Relaxed structures from a DFT study of Mn on W's site at the 1/2⟨111⟩ edge dislocation in W (Im-3m)

They can include metastable forms and reference structures, such as a clean host or a free molecule. Learned potentials proposed many of the starting structures, and made any amorphous part.

The defect in the dipole's cell (MnW608), relaxed in PBEsol with the first 429 atoms held:
609
Lattice="39.8148 0 0 0.4843 31.2347 -2.5757 0 0 7.7272" pbc="T T T"
W 0.711 15.689 -1.291
W 3.355 15.82 -1.294
W 16.659 15.759 -1.286
W 6.01 15.929 -1.294
W 14.012 15.882 -1.284
W 8.679 15.984 -1.291
W 11.351 15.967 -1.287
W 0.592 20.234 -1.29
W 3.272 20.339 -1.292
W 16.762 20.297 -1.286
W 5.967 20.417 -1.292
W 11.377 20.444 -1.288
W 14.076 20.389 -1.286
W 8.672 20.455 -1.29
W 0.388 24.712 -1.285
W 3.152 24.807 -1.289
W 16.925 24.777 -1.291
W 5.909 24.88 -1.291
W 8.663 24.918 -1.29
W 11.415 24.911 -1.289
W 14.168 24.861 -1.289
W 19.92 29.047 -1.291
W 37.164 28.962 -1.287
W 40.011 29.091 -1.287
W 3.028 29.21 -1.289
W 17.08 29.177 -1.29
W 5.849 29.31 -1.29
W 14.257 29.289 -1.29
W 8.653 29.368 -1.291
W 11.45 29.361 -1.29
W 5.374 9.097 -0.057
W 7.901 9.272 -0.063
W 0.574 0.068 -0.001
W 17.627 0.074 -0.002
W 3.426 0.197 -0.001
W 14.772 0.211 -0.003
W 6.273 0.311 -0.003
W 11.928 0.324 0
W 9.102 0.365 -0.002
W 26.237 4.12 -0.001
W 29.012 4.095 0
W 31.789 4.123 0.001
W 23.455 4.192 0
W 34.573 4.195 0
W 20.657 4.295 0.002
W 37.372 4.295 -0.003
W 0.37 4.408 -0.006
W 17.84 4.415 0.005
W 3.21 4.536 -0.01
W 14.991 4.553 0.006
W 6.105 4.687 -0.01
W 12.079 4.715 -0.001
W 9.093 4.819 0
W 23.569 8.638 -0.002
W 26.292 8.576 -0.002
W 29.019 8.553 -0.001
W 31.748 8.574 0.001
W 34.474 8.634 0.002
W 20.855 8.729 0.001
W 37.193 8.722 -0.002
W 18.154 8.838 0.008
W 39.901 8.827 -0.008
W 2.76 8.949 -0.023
W 15.489 8.968 0.026
W 10.375 9.293 0.041
W 37.052 13.234 0.002
W 21.007 13.252 -0.003
W 18.364 13.384 -0.001
W 39.701 13.363 0
W 2.523 13.502 -0.004
W 15.731 13.528 0.002
W 5.157 13.643 -0.005
W 7.801 13.742 -0.004
W 13.098 13.666 0.002
W 10.452 13.753 0
W 39.592 17.923 -0.003
W 2.43 18.047 -0.005
W 5.097 18.148 -0.005
W 15.82 18.071 0.002
W 7.779 18.21 -0.003
W 10.468 18.217 0
W 13.151 18.166 0.002
W 39.41 22.452 0.003
W 2.308 22.552 -0.002
W 5.031 22.632 -0.004
W 15.933 22.578 -0.001
W 7.758 22.681 -0.003
W 10.486 22.687 -0.001
W 13.212 22.651 0
W 39.164 26.873 0.003
W 2.158 26.983 0
W 16.072 27.02 -0.002
W 4.952 27.076 -0.002
W 7.733 27.134 -0.003
W 10.508 27.145 -0.002
W 13.285 27.104 -0.001
W 21.919 31.124 0
W 36.119 31.087 -0.002
W 38.972 31.217 -0.001
W 12.895 9.13 0.063
W 7.845 6.914 1.249
W 25.276 1.925 1.288
W 28.078 1.872 1.288
W 30.875 1.887 1.288
W 22.458 2.027 1.288
W 33.685 1.962 1.288
W 36.509 2.071 1.286
W 19.623 2.152 1.289
W 39.346 2.193 1.285
W 2.385 2.325 1.284
W 16.77 2.29 1.288
W 13.895 2.44 1.286
W 5.261 2.468 1.286
W 8.141 2.579 1.282
W 11.014 2.568 1.288
W 28.098 6.325 1.287
W 30.85 6.332 1.288
W 22.591 6.436 1.289
W 25.346 6.362 1.287
W 33.605 6.383 1.288
W 19.829 6.534 1.292
W 36.365 6.465 1.286
W 17.058 6.646 1.3
W 39.13 6.564 1.281
W 2.091 6.674 1.271
W 4.908 6.789 1.259
W 14.248 6.765 1.31
W 11.331 6.902 1.325
W 25.418 10.831 1.284
W 28.12 10.79 1.286
W 30.826 10.796 1.288
W 33.528 10.847 1.29
W 22.728 10.913 1.284
W 36.219 10.936 1.29
W 20.054 11.022 1.287
W 38.894 11.047 1.287
W 17.401 11.149 1.293
W 1.731 11.175 1.279
W 4.355 11.326 1.27
W 14.775 11.3 1.302
W 6.958 11.479 1.267
W 9.565 11.543 1.288
W 12.173 11.461 1.306
W 38.766 15.598 1.287
W 1.592 15.734 1.284
W 17.539 15.714 1.289
W 14.896 15.844 1.292
W 4.239 15.86 1.281
W 12.24 15.945 1.29
W 6.899 15.955 1.283
W 9.57 15.986 1.287
W 1.483 20.271 1.284
W 4.169 20.369 1.283
W 6.868 20.435 1.285
W 12.278 20.431 1.289
W 14.973 20.361 1.29
W 9.574 20.457 1.287
W 1.309 24.746 1.289
W 4.072 24.835 1.286
W 15.086 24.836 1.286
W 6.828 24.898 1.285
W 9.58 24.921 1.286
W 12.332 24.899 1.287
W 38.115 29.006 1.289
W 1.141 29.131 1.288
W 18.025 29.135 1.285
W 3.97 29.246 1.286
W 6.786 29.336 1.285
W 12.383 29.343 1.285
W 15.196 29.255 1.286
W 9.586 29.374 1.285
W 3.644 8.994 2.544
W 6.228 9.16 2.504
W 8.746 9.3 2.54
W 18.579 0.028 2.575
W 1.525 0.112 2.575
W 4.377 0.238 2.574
W 15.724 0.166 2.573
W 7.218 0.338 2.571
W 12.874 0.291 2.574
W 10.042 0.362 2.574
W 27.163 4.106 2.575
W 29.937 4.099 2.576
W 32.716 4.143 2.576
W 24.384 4.164 2.575
W 35.505 4.226 2.575
W 21.591 4.258 2.577
W 38.308 4.331 2.572
W 1.313 4.449 2.568
W 18.781 4.373 2.579
W 15.946 4.505 2.583
W 4.167 4.583 2.566
W 7.089 4.737 2.574
W 13.058 4.661 2.581
W 10.076 4.81 2.566
W 24.476 8.614 2.573
W 27.2 8.563 2.574
W 29.928 8.555 2.576
W 32.656 8.59 2.577
W 21.758 8.696 2.575
W 35.381 8.661 2.577
W 19.052 8.8 2.581
W 38.098 8.755 2.572
W 0.982 8.865 2.564
W 16.375 8.921 2.593
W 13.754 9.07 2.625
W 11.222 9.255 2.642
W 35.28 13.158 2.579
W 19.244 13.339 2.574
W 37.936 13.276 2.577
W 0.766 13.408 2.574
W 16.608 13.479 2.577
W 3.401 13.55 2.571
W 13.976 13.623 2.578
W 6.037 13.683 2.571
W 11.336 13.732 2.577
W 8.685 13.758 2.573
W 0.66 17.966 2.572
W 16.705 18.033 2.577
W 3.317 18.084 2.57
W 14.043 18.138 2.578
W 5.99 18.174 2.571
W 8.675 18.219 2.573
W 11.364 18.205 2.576
W 0.498 22.487 2.577
W 16.838 22.548 2.574
W 3.215 22.581 2.572
W 14.12 22.63 2.576
W 5.939 22.653 2.572
W 8.667 22.688 2.573
W 11.395 22.68 2.575
W 40.102 26.911 2.577
W 3.09 27.016 2.574
W 17.005 26.986 2.572
W 5.88 27.1 2.573
W 8.658 27.144 2.573
W 11.433 27.137 2.574
W 14.212 27.08 2.574
W 34.218 31.004 2.575
W 37.07 31.13 2.574
W 20.015 31.216 2.575
W 3.022 6.712 3.841
W 5.87 6.835 3.829
W 5.223 11.382 3.842
W 7.826 11.514 3.846
W 26.212 1.9 3.864
W 29.01 1.869 3.864
W 31.81 1.906 3.864
W 23.399 1.989 3.863
W 34.625 1.996 3.863
W 20.57 2.109 3.864
W 37.454 2.111 3.861
W 0.48 2.236 3.86
W 17.724 2.243 3.864
W 3.342 2.372 3.86
W 14.856 2.39 3.862
W 6.223 2.512 3.862
W 11.973 2.532 3.86
W 9.099 2.584 3.859
W 26.263 6.345 3.862
W 29.015 6.322 3.863
W 31.768 6.345 3.864
W 23.51 6.408 3.863
W 34.524 6.407 3.863
W 20.75 6.499 3.866
W 37.286 6.497 3.86
W 0.238 6.599 3.854
W 17.984 6.607 3.872
W 15.193 6.724 3.884
W 8.96 6.919 3.85
W 12.319 6.864 3.899
W 26.318 10.813 3.861
W 29.022 10.786 3.862
W 31.728 10.808 3.864
W 23.624 10.882 3.859
W 34.427 10.874 3.866
W 20.943 10.983 3.861
W 37.113 10.971 3.865
W 18.283 11.105 3.866
W 39.78 11.088 3.86
W 2.609 11.222 3.852
W 15.648 11.246 3.874
W 13.041 11.413 3.883
W 10.437 11.53 3.874
W 39.646 15.643 3.862
W 18.419 15.668 3.863
W 2.473 15.778 3.858
W 15.778 15.802 3.867
W 5.124 15.897 3.857
W 13.127 15.916 3.867
W 7.788 15.974 3.86
W 10.46 15.981 3.864
W 39.518 20.195 3.863
W 2.377 20.306 3.859
W 15.868 20.331 3.865
W 5.068 20.395 3.859
W 7.77 20.447 3.861
W 13.178 20.412 3.865
W 10.476 20.453 3.863
W 39.28 24.678 3.868
W 2.231 24.778 3.863
W 16.005 24.808 3.861
W 4.99 24.859 3.861
W 7.746 24.911 3.861
W 10.498 24.919 3.862
W 13.25 24.882 3.862
W 39.063 29.049 3.864
W 18.971 29.092 3.86
W 2.086 29.171 3.863
W 16.137 29.217 3.861
W 4.91 29.28 3.861
W 13.319 29.319 3.861
W 7.72 29.356 3.861
W 10.518 29.371 3.861
W 16.676 0.12 5.149
W 5.325 0.277 5.149
W 13.822 0.253 5.149
W 8.161 0.356 5.148
W 36.438 4.259 5.149
W 39.246 4.369 5.146
W 2.259 4.491 5.142
W 5.133 4.634 5.141
W 11.078 4.768 5.137
W 25.384 8.593 5.149
W 39.001 8.79 5.146
W 1.873 8.905 5.135
W 4.513 9.043 5.108
W 7.064 9.223 5.073
W 20.125 13.295 5.148
W 1.645 13.455 5.149
W 4.278 13.598 5.146
W 6.918 13.717 5.147
W 38.711 17.879 5.149
W 1.544 18.008 5.147
W 4.206 18.118 5.146
W 6.884 18.195 5.147
W 4.122 22.608 5.147
W 6.848 22.669 5.148
W 17.939 26.949 5.147
W 6.806 27.119 5.148
W 9.583 27.148 5.149
W 15.141 27.052 5.149
W 39.438 0.025 5.15
W 2.475 0.155 5.151
W 10.984 0.347 5.151
W 25.311 4.14 5.151
W 28.088 4.098 5.151
W 30.863 4.108 5.152
W 22.524 4.224 5.152
W 33.644 4.167 5.151
W 19.72 4.334 5.154
W 16.896 4.459 5.158
W 14.028 4.606 5.156
W 8.095 4.783 5.159
W 28.11 8.556 5.15
W 30.838 8.562 5.152
W 33.565 8.611 5.153
W 22.663 8.666 5.15
W 36.287 8.69 5.151
W 19.952 8.763 5.154
W 17.263 8.878 5.163
W 14.616 9.017 5.187
W 12.057 9.2 5.225
W 9.556 9.3 5.156
W 36.167 13.195 5.154
W 38.819 13.319 5.152
W 17.486 13.431 5.151
W 14.854 13.577 5.154
W 12.218 13.703 5.154
W 9.568 13.762 5.15
W 17.589 17.992 5.153
W 14.932 18.106 5.154
W 9.572 18.221 5.15
W 12.259 18.189 5.153
W 1.403 22.52 5.151
W 15.027 22.606 5.151
W 9.577 22.69 5.15
W 12.304 22.668 5.151
W 38.225 26.834 5.155
W 1.223 26.947 5.152
W 4.022 27.047 5.15
W 12.358 27.123 5.15
W 35.168 31.045 5.15
W 20.968 31.17 5.151
W 38.021 31.173 5.15
W 27.145 1.883 6.44
W 29.943 1.875 6.44
W 32.746 1.932 6.439
W 24.338 1.955 6.439
W 35.567 2.032 6.438
W 21.515 2.067 6.44
W 18.675 2.197 6.44
W 38.399 2.151 6.436
W 1.431 2.28 6.436
W 15.814 2.339 6.439
W 4.301 2.42 6.437
W 12.933 2.49 6.436
W 7.182 2.55 6.436
W 10.057 2.582 6.439
W 27.181 6.332 6.438
W 29.933 6.325 6.439
W 24.428 6.383 6.439
W 32.686 6.362 6.44
W 35.444 6.435 6.438
W 21.671 6.467 6.441
W 38.208 6.53 6.435
W 1.163 6.636 6.426
W 18.907 6.569 6.446
W 3.961 6.749 6.413
W 6.849 6.882 6.393
W 27.219 10.799 6.437
W 29.924 10.788 6.439
W 32.629 10.825 6.441
W 21.835 10.947 6.436
W 24.52 10.855 6.435
W 35.324 10.903 6.442
W 38.005 11.008 6.439
W 0.849 11.131 6.433
W 19.167 11.063 6.44
W 16.523 11.196 6.447
W 3.483 11.273 6.424
W 6.089 11.435 6.417
W 8.694 11.537 6.429
W 37.886 15.553 6.44
W 16.128 6.685 6.456
W 13.293 6.811 6.466
W 10.273 6.922 6.451
W 13.906 11.357 6.457
W 11.304 11.501 6.455
W 19.298 15.623 -1.289
W 29.886 19.713 -1.279
W 27.296 19.76 -1.311
W 32.481 19.832 -1.269
W 24.697 19.892 -1.313
W 35.096 19.981 -1.275
W 22.079 20.052 -1.299
W 37.739 20.114 -1.284
W 19.433 20.184 -1.291
W 28.395 24.228 -1.341
W 25.33 24.417 -1.322
W 34.633 24.493 -1.265
W 22.483 24.556 -1.307
W 37.43 24.604 -1.277
W 19.695 24.674 -1.297
W 28.544 28.647 -1.29
W 25.675 28.739 -1.289
W 31.415 28.694 -1.287
W 34.298 28.826 -1.287
W 22.79 28.899 -1.289
W 31.749 24.367 -1.245
W 26.54 22.03 -0.09
W 29.025 13.024 0
W 23.665 13.139 -0.005
W 26.338 13.054 -0.004
W 31.713 13.051 0.002
W 34.389 13.128 0.003
W 26.376 17.536 -0.004
W 29.024 17.487 -0.001
W 31.673 17.536 0.004
W 23.742 17.668 -0.006
W 34.309 17.657 0.004
W 21.112 17.815 -0.002
W 36.946 17.793 0.001
W 18.473 17.95 0.001
W 29.006 21.938 0
W 23.989 22.225 -0.041
W 34.058 22.207 0.037
W 36.711 22.339 0.013
W 21.341 22.367 -0.015
W 18.649 22.482 -0.005
W 27.546 26.435 0
W 30.509 26.455 -0.01
W 24.588 26.624 -0.006
W 33.468 26.613 0.007
W 21.71 26.782 -0.008
W 36.338 26.75 0.008
W 18.879 26.909 -0.005
W 27.613 30.889 -0.002
W 30.434 30.884 0.002
W 24.778 30.984 -0.001
W 33.27 30.967 0.001
W 31.496 22.032 0.077
W 25.469 15.328 1.282
W 28.136 15.259 1.287
W 30.807 15.276 1.291
W 22.818 15.442 1.283
W 33.471 15.353 1.293
W 36.121 15.47 1.291
W 20.178 15.577 1.285
W 28.152 19.708 1.282
W 30.752 19.744 1.311
W 25.554 19.824 1.265
W 33.355 19.874 1.311
W 22.95 19.997 1.273
W 35.975 20.027 1.299
W 20.316 20.141 1.283
W 38.626 20.156 1.29
W 17.655 20.262 1.289
W 29.705 24.298 1.313
W 26.307 24.354 1.256
W 32.735 24.413 1.317
W 23.42 24.516 1.266
W 35.572 24.53 1.308
W 20.62 24.636 1.277
W 38.356 24.641 1.296
W 17.849 24.745 1.283
W 29.499 28.648 1.291
W 26.636 28.693 1.284
W 32.374 28.732 1.286
W 23.753 28.843 1.288
W 35.255 28.872 1.289
W 20.876 28.998 1.286
W 27.363 21.958 2.526
W 24.85 22.166 2.529
W 27.233 13.039 2.572
W 29.922 13.025 2.577
W 24.554 13.105 2.571
W 32.606 13.073 2.578
W 21.891 13.212 2.571
W 27.259 17.511 2.574
W 29.908 17.489 2.579
W 24.619 17.619 2.573
W 32.552 17.573 2.582
W 35.188 17.702 2.581
W 21.989 17.767 2.573
W 37.826 17.837 2.576
W 19.353 17.906 2.576
W 32.33 22.102 2.647
W 22.231 22.323 2.557
W 34.931 22.254 2.605
W 19.55 22.446 2.57
W 37.604 22.377 2.587
W 28.535 26.407 2.58
W 31.521 26.512 2.575
W 25.57 26.556 2.573
W 22.663 26.733 2.568
W 34.432 26.663 2.585
W 37.283 26.793 2.582
W 19.819 26.869 2.57
W 25.726 30.945 2.574
W 28.554 30.875 2.576
W 31.376 30.904 2.578
W 22.876 31.073 2.575
W 29.812 21.951 2.657
W 27.332 24.266 3.849
W 24.369 24.473 3.84
W 21.549 24.598 3.85
W 26.356 15.297 3.86
W 29.026 15.258 3.864
W 31.697 15.294 3.868
W 23.701 15.401 3.858
W 34.355 15.39 3.868
W 21.057 15.531 3.86
W 37.002 15.512 3.865
W 29.01 19.716 3.874
W 26.422 19.778 3.851
W 31.613 19.786 3.893
W 34.221 19.933 3.882
W 23.827 19.95 3.85
W 21.2 20.097 3.856
W 36.855 20.073 3.872
W 18.546 20.224 3.863
W 30.787 24.339 3.903
W 33.691 24.456 3.892
W 36.503 24.567 3.879
W 18.772 24.71 3.858
W 27.59 28.662 3.86
W 30.455 28.659 3.869
W 24.713 28.791 3.862
W 33.337 28.778 3.864
W 21.832 28.95 3.862
W 36.212 28.918 3.865
W 25.445 13.078 5.147
W 22.776 13.172 5.147
W 22.866 17.717 5.148
Mn 28.189 21.803 5.134
W 25.789 22.127 5.084
W 23.14 22.28 5.122
W 20.456 22.408 5.141
W 17.746 22.516 5.148
W 29.517 26.407 5.147
W 26.55 26.496 5.149
W 23.623 26.682 5.144
W 20.763 26.827 5.145
W 26.67 30.913 5.149
W 28.129 13.027 5.15
W 30.818 13.035 5.153
W 33.499 13.097 5.154
W 28.141 17.493 5.151
W 30.789 17.51 5.153
W 25.499 17.579 5.15
W 33.431 17.612 5.156
W 36.067 17.748 5.154
W 20.233 17.862 5.151
W 30.548 22.015 5.226
W 33.149 22.165 5.205
W 35.807 22.299 5.172
W 38.502 22.414 5.158
W 32.499 26.564 5.162
W 35.388 26.708 5.16
W 29.493 30.874 5.152
W 32.321 30.931 5.153
W 23.828 31.028 5.152
W 27.246 15.276 6.437
W 29.917 15.262 6.441
W 32.584 15.321 6.444
W 24.582 15.359 6.434
W 35.239 15.428 6.443
W 21.937 15.486 6.435
